Relaxed structures from a DFT study of the reaction Si2H6(g) → SiH3* + SiH3* (dissociative adsorption) at the two atoms of one dimer (bare Si and bare Si) on otherwise H-covered Si(001)-2×1, with one Sb atom in the nearest like top site that isn't bonded to the site

They can include metastable forms and reference structures, such as a clean host or a free molecule. Learned potentials proposed many of the starting structures, and made any amorphous part.

A slab (H51SbSi113), relaxed in r2SCAN+rVV10 with the first 64 atoms held:
165
Lattice="15.3748 0 0 0 15.3748 0 0 0 27.5" pbc="T T F"
H 1.922 0.789 6
H 5.766 0.789 6
H 9.609 0.789 6
H 13.453 0.789 6
H 1.922 3.055 6
H 5.766 3.055 6
H 9.609 3.055 6
H 13.453 3.055 6
H 1.922 4.633 6
H 5.766 4.633 6
H 9.609 4.633 6
H 13.453 4.633 6
H 1.922 6.899 6
H 5.766 6.899 6
H 9.609 6.899 6
H 13.453 6.899 6
H 1.922 8.476 6
H 5.766 8.476 6
H 9.609 8.476 6
H 13.453 8.476 6
H 1.922 10.742 6
H 5.766 10.742 6
H 9.609 10.742 6
H 13.453 10.742 6
H 1.922 12.32 6
H 5.766 12.32 6
H 9.609 12.32 6
H 13.453 12.32 6
H 1.922 14.586 6
H 5.766 14.586 6
H 9.609 14.586 6
H 13.453 14.586 6
Si 1.922 1.922 6.968
Si 5.766 1.922 6.968
Si 9.609 1.922 6.968
Si 13.453 1.922 6.968
Si 1.922 5.766 6.968
Si 5.766 5.766 6.968
Si 9.609 5.766 6.968
Si 13.453 5.766 6.968
Si 1.922 9.609 6.968
Si 5.766 9.609 6.968
Si 9.609 9.609 6.968
Si 13.453 9.609 6.968
Si 1.922 13.453 6.968
Si 5.766 13.453 6.968
Si 9.609 13.453 6.968
Si 13.453 13.453 6.968
Si 0 1.922 8.327
Si 3.844 1.922 8.327
Si 7.687 1.922 8.327
Si 11.531 1.922 8.327
Si 0 5.766 8.327
Si 3.844 5.766 8.327
Si 7.687 5.766 8.327
Si 11.531 5.766 8.327
Si 0 9.609 8.327
Si 3.844 9.609 8.327
Si 7.687 9.609 8.327
Si 11.531 9.609 8.327
Si 0 13.453 8.327
Si 3.844 13.453 8.327
Si 7.687 13.453 8.327
Si 11.531 13.453 8.327
Si 3.878 0 9.685
Si 7.658 0 9.685
Si 11.565 -0.001 9.684
Si 15.344 0 9.682
Si 3.873 3.844 9.685
Si 7.651 3.843 9.681
Si 11.566 3.843 9.683
Si 15.335 3.846 9.689
Si 3.875 7.687 9.684
Si 7.664 7.687 9.685
Si 11.57 7.687 9.684
Si 15.34 7.687 9.685
Si 3.871 11.531 9.682
Si 7.651 11.533 9.679
Si 11.568 11.532 9.681
Si 15.336 11.529 9.688
Si 9.606 3.838 10.947
Si 9.609 11.54 10.942
Si 1.923 0 10.959
Si 9.612 0.002 10.962
Si 1.919 3.845 10.96
Si 1.921 7.687 10.959
Si 9.618 7.683 10.962
Si 1.918 11.53 10.959
Si 5.769 -0.001 11.127
Si 5.764 3.841 11.125
Si 13.446 3.854 11.139
Si 5.77 7.686 11.118
Si 13.456 7.688 11.132
Si 5.761 11.535 11.118
Si 13.448 11.522 11.137
Si 13.456 15.373 11.123
Si 1.921 1.923 12.275
Si 9.617 1.929 12.273
Si 1.919 5.767 12.278
Si 9.649 5.75 12.273
Si 1.918 9.609 12.276
Si 9.653 9.62 12.258
Si 1.921 13.453 12.274
Si 9.614 13.45 12.271
Si 5.764 1.922 12.53
Si 13.453 1.919 12.523
Si 5.759 5.768 12.524
Si 13.431 5.777 12.549
Si 5.756 9.61 12.513
Si 13.433 9.601 12.547
Si 5.766 13.449 12.528
Si 13.453 13.452 12.525
Si 7.806 1.898 13.749
Si 7.808 5.75 13.733
Si 7.802 9.662 13.719
Si 0.108 1.922 13.768
Si 3.734 1.922 13.771
Si 11.424 1.921 13.766
Si 0.103 5.77 13.77
Si 3.734 5.766 13.773
Si 11.404 5.852 13.816
Si 11.407 9.534 13.809
Si 0.103 9.606 13.769
Si 3.734 9.611 13.768
Si 7.801 13.438 13.763
Si 11.425 13.445 13.766
Si 0.108 13.452 13.767
Si 3.735 13.453 13.767
Si 8.696 7.714 14.646
Si 0.717 -0.001 14.987
Si 3.125 -0.001 14.988
Si 0.714 3.846 14.987
Si 3.124 3.843 14.99
Si 10.917 3.865 14.987
Si 0.719 7.689 14.993
Si 3.128 7.69 14.988
Si 0.716 11.529 14.986
Si 3.124 11.532 14.987
Si 8.44 11.532 14.986
Si 10.846 11.508 14.977
Si 8.404 15.357 14.975
Si 10.812 15.37 14.982
Si 10.974 7.698 15.278
Sb 8.289 3.833 15.428
H 7.722 7.911 16.195
H 0.184 -0.001 16.381
H 7.86 0.001 16.367
H 0.183 3.842 16.383
H 3.661 3.845 16.384
H 11.529 3.833 16.351
H 0.192 7.689 16.389
H 3.671 7.693 16.381
H 0.185 11.532 16.382
H 3.662 11.53 16.38
H 7.876 11.495 16.37
H 11.356 11.534 16.381
H 3.662 15.373 16.382
H 11.342 15.373 16.379
H 6.297 6.263 17.19
Si 7.304 7.291 17.542
H 9.951 5.539 17.88
H 6.649 8.443 18.212
Si 9.198 6.529 18.68
H 10.046 7.692 19.028
H 8.693 5.891 19.924

A slab (H51SbSi113), relaxed in r2SCAN+rVV10 with the first 64 atoms held:
165
Lattice="15.3748 0 0 0 15.3748 0 0 0 27.5" pbc="T T F"
H 1.922 0.789 6
H 5.766 0.789 6
H 9.609 0.789 6
H 13.453 0.789 6
H 1.922 3.055 6
H 5.766 3.055 6
H 9.609 3.055 6
H 13.453 3.055 6
H 1.922 4.633 6
H 5.766 4.633 6
H 9.609 4.633 6
H 13.453 4.633 6
H 1.922 6.899 6
H 5.766 6.899 6
H 9.609 6.899 6
H 13.453 6.899 6
H 1.922 8.476 6
H 5.766 8.476 6
H 9.609 8.476 6
H 13.453 8.476 6
H 1.922 10.742 6
H 5.766 10.742 6
H 9.609 10.742 6
H 13.453 10.742 6
H 1.922 12.32 6
H 5.766 12.32 6
H 9.609 12.32 6
H 13.453 12.32 6
H 1.922 14.586 6
H 5.766 14.586 6
H 9.609 14.586 6
H 13.453 14.586 6
Si 1.922 1.922 6.968
Si 5.766 1.922 6.968
Si 9.609 1.922 6.968
Si 13.453 1.922 6.968
Si 1.922 5.766 6.968
Si 5.766 5.766 6.968
Si 9.609 5.766 6.968
Si 13.453 5.766 6.968
Si 1.922 9.609 6.968
Si 5.766 9.609 6.968
Si 9.609 9.609 6.968
Si 13.453 9.609 6.968
Si 1.922 13.453 6.968
Si 5.766 13.453 6.968
Si 9.609 13.453 6.968
Si 13.453 13.453 6.968
Si 0 1.922 8.327
Si 3.844 1.922 8.327
Si 7.687 1.922 8.327
Si 11.531 1.922 8.327
Si 0 5.766 8.327
Si 3.844 5.766 8.327
Si 7.687 5.766 8.327
Si 11.531 5.766 8.327
Si 0 9.609 8.327
Si 3.844 9.609 8.327
Si 7.687 9.609 8.327
Si 11.531 9.609 8.327
Si 0 13.453 8.327
Si 3.844 13.453 8.327
Si 7.687 13.453 8.327
Si 11.531 13.453 8.327
Si 3.877 0 9.684
Si 7.657 0.001 9.684
Si 11.566 0 9.682
Si 15.344 0 9.682
Si 3.873 3.844 9.684
Si 7.651 3.843 9.681
Si 11.567 3.843 9.683
Si 15.335 3.846 9.689
Si 3.876 7.687 9.684
Si 7.664 7.687 9.686
Si 11.569 7.688 9.685
Si 15.34 7.687 9.685
Si 3.872 11.531 9.683
Si 7.652 11.532 9.68
Si 11.566 11.531 9.682
Si 15.336 11.529 9.687
Si 9.608 3.839 10.946
Si 9.607 11.535 10.947
Si 1.922 0 10.959
Si 9.612 0.004 10.958
Si 1.919 3.845 10.959
Si 1.921 7.687 10.959
Si 9.617 7.685 10.966
Si 1.918 11.53 10.959
Si 13.456 0.001 11.121
Si 5.764 3.841 11.124
Si 13.446 3.853 11.139
Si 5.771 7.688 11.121
Si 13.455 7.689 11.133
Si 5.762 11.533 11.12
Si 13.448 11.522 11.135
Si 5.768 15.373 11.125
Si 1.921 1.922 12.275
Si 9.617 1.93 12.271
Si 1.918 5.766 12.277
Si 9.65 5.75 12.272
Si 1.918 9.608 12.276
Si 9.65 9.617 12.271
Si 1.921 13.452 12.274
Si 9.612 13.453 12.264
Si 5.762 1.921 12.527
Si 13.451 1.921 12.525
Si 5.758 5.768 12.523
Si 13.43 5.776 12.549
Si 5.759 9.61 12.52
Si 13.433 9.602 12.548
Si 5.765 13.449 12.527
Si 13.456 13.455 12.52
Si 7.804 1.896 13.743
Si 7.808 5.744 13.728
Si 7.801 9.657 13.742
Si 0.107 1.922 13.768
Si 3.733 1.921 13.77
Si 11.421 1.925 13.769
Si 0.102 5.769 13.77
Si 3.733 5.765 13.771
Si 11.404 5.851 13.816
Si 11.41 9.535 13.815
Si 0.104 9.606 13.769
Si 3.733 9.61 13.769
Si 7.801 13.44 13.759
Si 0.108 13.452 13.767
Si 3.734 13.452 13.768
Si 11.425 13.454 13.752
Si 8.684 7.702 14.673
Si 0.716 0 14.986
Si 3.125 -0.001 14.988
Si 0.714 3.846 14.987
Si 3.123 3.843 14.989
Si 10.908 3.869 14.991
Si 0.718 7.688 14.992
Si 3.127 7.688 14.989
Si 0.715 11.529 14.986
Si 3.124 11.532 14.988
Si 8.446 11.541 14.99
Si 10.856 11.521 14.967
Si 8.403 15.358 14.972
Si 10.811 15.37 14.979
Si 10.979 7.695 15.282
Sb 8.275 3.829 15.424
H 7.722 7.765 16.207
H 0.183 -0.001 16.381
H 3.661 -0.001 16.382
H 7.859 0.001 16.363
H 0.183 3.842 16.382
H 3.66 3.844 16.383
H 11.513 3.841 16.357
H 0.19 7.688 16.389
H 3.672 7.689 16.38
H 0.184 11.532 16.381
H 3.664 11.53 16.381
H 7.883 11.522 16.375
H 11.388 11.577 16.362
H 11.342 15.366 16.375
H 8.94 6.127 17.525
H 9.973 10 17.534
Si 8.169 7.381 17.646
H 6.851 7.101 18.278
Si 9.299 9.203 18.58
H 8.301 10.039 19.296
H 10.289 8.676 19.55

A slab (H51SbSi113), relaxed in r2SCAN+rVV10 with the first 64 atoms held:
165
Lattice="15.3748 0 0 0 15.3748 0 0 0 27.5" pbc="T T F"
H 1.922 0.789 6
H 5.766 0.789 6
H 9.609 0.789 6
H 13.453 0.789 6
H 1.922 3.055 6
H 5.766 3.055 6
H 9.609 3.055 6
H 13.453 3.055 6
H 1.922 4.633 6
H 5.766 4.633 6
H 9.609 4.633 6
H 13.453 4.633 6
H 1.922 6.899 6
H 5.766 6.899 6
H 9.609 6.899 6
H 13.453 6.899 6
H 1.922 8.476 6
H 5.766 8.476 6
H 9.609 8.476 6
H 13.453 8.476 6
H 1.922 10.742 6
H 5.766 10.742 6
H 9.609 10.742 6
H 13.453 10.742 6
H 1.922 12.32 6
H 5.766 12.32 6
H 9.609 12.32 6
H 13.453 12.32 6
H 1.922 14.586 6
H 5.766 14.586 6
H 9.609 14.586 6
H 13.453 14.586 6
Si 1.922 1.922 6.968
Si 5.766 1.922 6.968
Si 9.609 1.922 6.968
Si 13.453 1.922 6.968
Si 1.922 5.766 6.968
Si 5.766 5.766 6.968
Si 9.609 5.766 6.968
Si 13.453 5.766 6.968
Si 1.922 9.609 6.968
Si 5.766 9.609 6.968
Si 9.609 9.609 6.968
Si 13.453 9.609 6.968
Si 1.922 13.453 6.968
Si 5.766 13.453 6.968
Si 9.609 13.453 6.968
Si 13.453 13.453 6.968
Si 0 1.922 8.327
Si 3.844 1.922 8.327
Si 7.687 1.922 8.327
Si 11.531 1.922 8.327
Si 0 5.766 8.327
Si 3.844 5.766 8.327
Si 7.687 5.766 8.327
Si 11.531 5.766 8.327
Si 0 9.609 8.327
Si 3.844 9.609 8.327
Si 7.687 9.609 8.327
Si 11.531 9.609 8.327
Si 0 13.453 8.327
Si 3.844 13.453 8.327
Si 7.687 13.453 8.327
Si 11.531 13.453 8.327
Si 3.874 0 9.682
Si 7.655 0.001 9.685
Si 11.563 -0.001 9.683
Si 15.341 0 9.685
Si 3.881 3.846 9.688
Si 7.651 3.844 9.683
Si 11.57 3.841 9.677
Si 15.346 3.844 9.685
Si 3.878 7.687 9.686
Si 7.651 7.686 9.69
Si 11.553 7.687 9.689
Si 15.342 7.687 9.685
Si 3.879 11.53 9.684
Si 7.653 11.531 9.681
Si 11.573 11.534 9.674
Si 15.345 11.532 9.683
Si 9.615 3.832 10.939
Si 9.619 11.541 10.935
Si 1.92 0.001 10.958
Si 9.61 0.001 10.96
Si 1.925 3.846 10.962
Si 1.922 7.687 10.961
Si 9.601 7.683 10.977
Si 1.924 11.532 10.958
Si 5.762 0 11.121
Si 13.453 3.84 11.125
Si 5.768 3.851 11.138
Si 5.763 7.686 11.137
Si 13.447 7.689 11.122
Si 5.766 11.525 11.129
Si 13.455 11.536 11.122
Si 13.45 15.373 11.126
Si 1.92 1.922 12.275
Si 9.61 1.927 12.27
Si 9.581 5.738 12.277
Si 1.926 5.767 12.282
Si 1.921 9.61 12.274
Si 9.58 9.629 12.267
Si 9.607 13.449 12.264
Si 1.92 13.454 12.274
Si 5.758 1.92 12.525
Si 13.449 1.919 12.529
Si 13.458 5.767 12.52
Si 5.77 9.607 12.541
Si 13.458 9.612 12.52
Si 5.759 13.452 12.52
Si 13.449 13.452 12.531
Si 5.771 5.77 12.555
Si 7.796 1.895 13.742
Si 7.79 13.438 13.749
Si 0.106 1.921 13.768
Si 3.73 1.923 13.771
Si 11.413 1.914 13.768
Si 11.426 5.719 13.763
Si 0.108 5.766 13.77
Si 3.733 5.77 13.787
Si 7.808 5.827 13.795
Si 0.108 9.613 13.768
Si 3.731 9.609 13.77
Si 7.799 9.581 13.792
Si 11.428 9.665 13.762
Si 0.107 13.454 13.768
Si 3.732 13.454 13.767
Si 11.413 13.452 13.766
Si 10.464 7.695 14.53
Si 0.716 0 14.988
Si 3.125 0 14.989
Si 0.71 3.842 14.989
Si 3.118 3.842 14.994
Si 10.843 3.821 15.022
Si 0.707 7.69 14.988
Si 3.114 7.695 14.997
Si 0.716 11.534 14.988
Si 3.124 11.533 14.987
Si 8.367 11.527 14.985
Si 10.771 11.552 15.004
Si 8.386 15.354 14.965
Si 10.794 15.368 14.985
Si 8.258 7.706 15.164
Sb 8.228 3.828 15.424
H 0.179 -0.001 16.381
H 3.66 0 16.382
H 0.17 3.842 16.381
H 3.639 3.829 16.392
H 11.498 3.841 16.363
H 0.165 7.692 16.38
H 3.632 7.714 16.395
H 0.178 11.531 16.381
H 3.657 11.538 16.382
H 11.324 11.53 16.389
H 7.836 11.563 16.38
H 7.841 15.366 16.355
H 11.328 15.369 16.379
H 5.756 5.915 16.532
Si 5.945 5.678 17.989
H 9.157 5.85 18.08
H 5.803 4.223 18.253
H 4.855 6.385 18.715
Si 8.003 6.437 18.807
H 8.097 7.917 18.754
H 8.089 6.013 20.232
